Relaxed surfaces of Ta3C4Sc2Hg2 (R-3m)

Miller indices refer to the conventional cell with roughly a = 3.2 Å, c = 52.6 Å. A slab's termination, or an adsorbate's site, needn't be the most stable one. Unless it was free, the lattice is the bulk crystal's, which may come from another functional.

A (0001) slab with O added as an adsorbate (C12Hg6OSc6Ta9), relaxed in r2SCAN with the first 27 atoms held:
34
Lattice="0 5.5583 0 -4.8137 2.7792 0 0 0 29.8293" pbc="T T F"
Hg 0 0 6.178
Hg -1.605 2.779 6.178
Hg -3.209 5.558 6.178
Sc -1.605 0.926 8.611
Sc -3.209 3.706 8.611
Sc 0 3.706 8.611
C -3.209 1.853 9.842
C 0 1.853 9.842
C -1.605 4.632 9.842
Ta 0 0 11.11
Ta -1.605 2.779 11.11
Ta -3.209 5.558 11.11
C -1.605 0.926 12.407
C -3.209 3.706 12.407
C 0 3.706 12.407
Ta -3.209 1.853 13.665
Ta 0 1.853 13.665
Ta -1.605 4.632 13.665
C 0 0 14.923
C -1.605 2.779 14.923
C -3.209 5.558 14.923
Ta -1.605 0.926 16.219
Ta -3.209 3.706 16.219
Ta 0 3.706 16.219
C -3.209 1.853 17.488
C 0 1.853 17.488
C -1.605 4.632 17.488
Sc -0.015 0.009 18.709
Sc -1.589 2.788 18.709
Sc -3.209 5.541 18.709
Hg -1.623 0.937 21.084
Hg -3.209 3.684 21.084
Hg -4.795 6.495 21.084
O -3.209 1.853 22.362

A (0001) slab with O added as an adsorbate (C12Hg6OSc6Ta9), relaxed in r2SCAN with the first 27 atoms held:
34
Lattice="0 5.5583 0 -4.8137 2.7792 0 0 0 29.8293" pbc="T T F"
Hg 0 0 6.178
Hg -1.605 2.779 6.178
Hg -3.209 5.558 6.178
Sc -1.605 0.926 8.611
Sc -3.209 3.706 8.611
Sc 0 3.706 8.611
C -3.209 1.853 9.842
C 0 1.853 9.842
C -1.605 4.632 9.842
Ta 0 0 11.11
Ta -1.605 2.779 11.11
Ta -3.209 5.558 11.11
C -1.605 0.926 12.407
C -3.209 3.706 12.407
C 0 3.706 12.407
Ta -3.209 1.853 13.665
Ta 0 1.853 13.665
Ta -1.605 4.632 13.665
C 0 0 14.923
C -1.605 2.779 14.923
C -3.209 5.558 14.923
Ta -1.605 0.926 16.219
Ta -3.209 3.706 16.219
Ta 0 3.706 16.219
C -3.209 1.853 17.488
C 0 1.853 17.488
C -1.605 4.632 17.488
Sc 0 0 18.723
Sc -1.605 2.779 18.675
Sc -3.209 5.558 18.723
Hg -1.605 0.946 21.094
Hg -3.192 3.696 21.094
Hg -0.017 3.696 21.094
O -1.605 2.779 22.381
